Relaxed structures from a DFT study of these cases:
- (cyclopentadienyl)tris(dimethylamido)zirconium adsorbed on amorphous Si3N4 with 4.3 NH2 and 4.3 NH per nm²
- the reaction N-H* + ZrCp(NMe2)3 → N-Zr(C5H5)(NMe2)2* + HNMe2 (ZrCp(NMe2)3 = (cyclopentadienyl)tris(dimethylamido)zirconium) on amorphous Si3N4 with 4.3 NH2 and 4.3 NH per nm²
- the reaction N-H* + ZrCp(NMe2)3 → N-Zr(NMe2)3* + CpH (ZrCp(NMe2)3 = (cyclopentadienyl)tris(dimethylamido)zirconium) on amorphous Si3N4 with 4.3 NH2 and 4.3 NH per nm²
- the reaction ZrCp(NMe2)3 → ZrC11H23N3* (in which the surface's N-Si bond parts; ZrCp(NMe2)3 = (cyclopentadienyl)tris(dimethylamido)zirconium) on amorphous Si3N4 with 4.3 NH2 and 4.3 NH per nm²

They can include metastable forms and reference structures, such as a clean host or a free molecule. Learned potentials proposed many of the starting structures, and made any amorphous part.

A slab (C11H51N49Si31Zr), relaxed in r2SCAN+rVV10 with the first 39 atoms held:
143
Lattice="10.7284 0 0 0.5929 10.8538 0 0 0 32.5" pbc="T T F"
H 2.188 4.547 6
H 5.754 2.33 6.18
H 10.494 4.26 6.169
H 3.997 7.335 6.398
H 6.981 8.052 6.418
H 3.483 2.948 6.589
H 6.258 10.457 6.727
H 5.228 4.858 6.786
Si 1.007 4.578 6.898
H 1.956 8.568 7.009
H 10.335 1.802 7.178
N 3.734 6.919 7.282
Si 5.192 1.868 7.478
N 3.711 2.662 7.536
N 8.811 6.255 7.483
H 2.967 10.382 7.474
N 5.474 0.144 7.553
H 8.732 0.884 7.606
H 11.187 8.916 7.608
N 0.959 6.191 7.706
Si 7.428 7.49 7.714
N 8.138 0.096 7.828
Si 4.791 5.75 7.882
Si 2.231 7.385 7.867
N 10.335 8.554 8.019
N 1.193 3.546 8.275
Si 10.277 6.88 8.401
N 3.258 10.443 8.433
Si 10.619 2.415 8.501
N 6.178 6.616 8.522
Si 6.696 0.455 8.708
N 6.376 2.136 8.839
Si 2.89 3.427 8.774
Si 9.291 9.658 8.783
Si 8.696 4.95 8.914
N 7.897 8.588 8.904
N 9.094 3.269 8.985
N 3.942 4.813 9.137
N 2.371 7.853 9.543
Si 2.216 0.774 9.622
N 0.493 1.081 9.575
Si 3.518 9.246 9.622
Si 7.555 2.987 9.758
N 9.801 5.959 9.773
N 7.277 4.698 9.926
N 3.061 2.232 10.024
N 5.034 8.656 10.033
Si 6.723 8.967 10.137
Si 6.479 6.224 10.22
N 7.014 10.672 10.293
N 9.581 10.448 10.395
N 3.349 10.522 10.821
Si 10.521 0.11 10.95
Si 3.948 5.056 10.851
Si 1.932 7.03 11.123
N 7.123 7.602 11.136
N 8.078 2.146 11.182
N 5.057 6.252 11.227
Si 7.72 0.407 11.266
N 2.333 5.293 11.336
H 5.568 3.567 11.449
Si 9.997 5.674 11.424
Si 4.71 7.9 11.607
Si 3.611 2.389 11.687
N 4.606 3.742 11.722
N 10.533 4.024 11.666
N 0.858 9.525 11.74
N 11.083 6.945 11.825
Si 9.536 2.65 12.122
N 3.041 7.928 12.141
N 10.548 1.25 12.283
Si 4.222 10.584 12.308
Si 1.389 4.198 12.362
N 8.63 5.821 12.426
N 4.534 1.161 12.503
N 2.192 2.675 12.631
N 5.237 9.232 12.594
Si 7.909 7.366 12.667
Si 10.551 8.415 12.663
N 7.294 0.291 12.933
Si 2.083 9.218 12.905
N 8.964 8.586 13.036
H 8.421 5.059 13.055
Si 1.277 1.325 13.298
H 8.156 10.193 13.274
N 2.836 10.703 13.361
Si 5.936 1.14 13.517
H 5.617 3.462 13.466
H 5.638 8.989 13.491
N 8.989 3.08 13.725
H 7.189 3.127 13.87
N 6.203 2.814 14.002
N 1.057 4.763 13.98
H 0.664 5.698 14.011
N 6.771 7.201 13.989
N 0.95 8.604 14.015
H 6.273 6.319 14.05
H 9.665 3.71 14.151
H 8.904 2.27 14.331
H 4.224 5.881 14.266
H 3.839 4.165 14.418
H 1.829 4.718 14.627
H 1.115 7.905 14.722
H 7.253 7.338 14.87
N 0.985 1.69 14.956
C 4.105 5.06 14.99
H 4.25 10.824 15.111
N 5.701 0.554 15.233
H 0.601 2.603 15.161
H 5.403 9.477 15.202
H 7.735 9.821 15.274
H 0.514 0.968 15.486
H 7.812 0.571 15.574
H 3.24 5.332 15.622
C 5.186 10.489 15.555
N 5.269 4.846 15.818
H 7.954 4.904 15.789
C 7.54 10.787 15.753
H 9.498 4.149 16.206
H 5.525 6.898 16.192
Zr 5.805 2.889 16.314
C 8.472 4.326 16.557
H 5.06 10.415 16.633
C 5.419 5.953 16.74
N 7.789 3.067 16.825
H 7.437 10.624 16.829
H 3.121 1.406 16.927
H 9.554 2.026 17.296
H 6.302 5.832 17.371
H 4.54 6.064 17.399
C 3.835 1.929 17.547
H 3.046 4.004 17.495
H 8.552 4.94 17.468
C 8.578 2.27 17.74
C 3.784 3.303 17.859
H 8.081 1.332 17.984
H 5.267 0.347 18.24
C 4.968 1.382 18.219
H 8.778 2.807 18.68
C 4.876 3.607 18.701
C 5.596 2.421 18.929
H 5.121 4.579 19.1
H 6.483 2.329 19.536
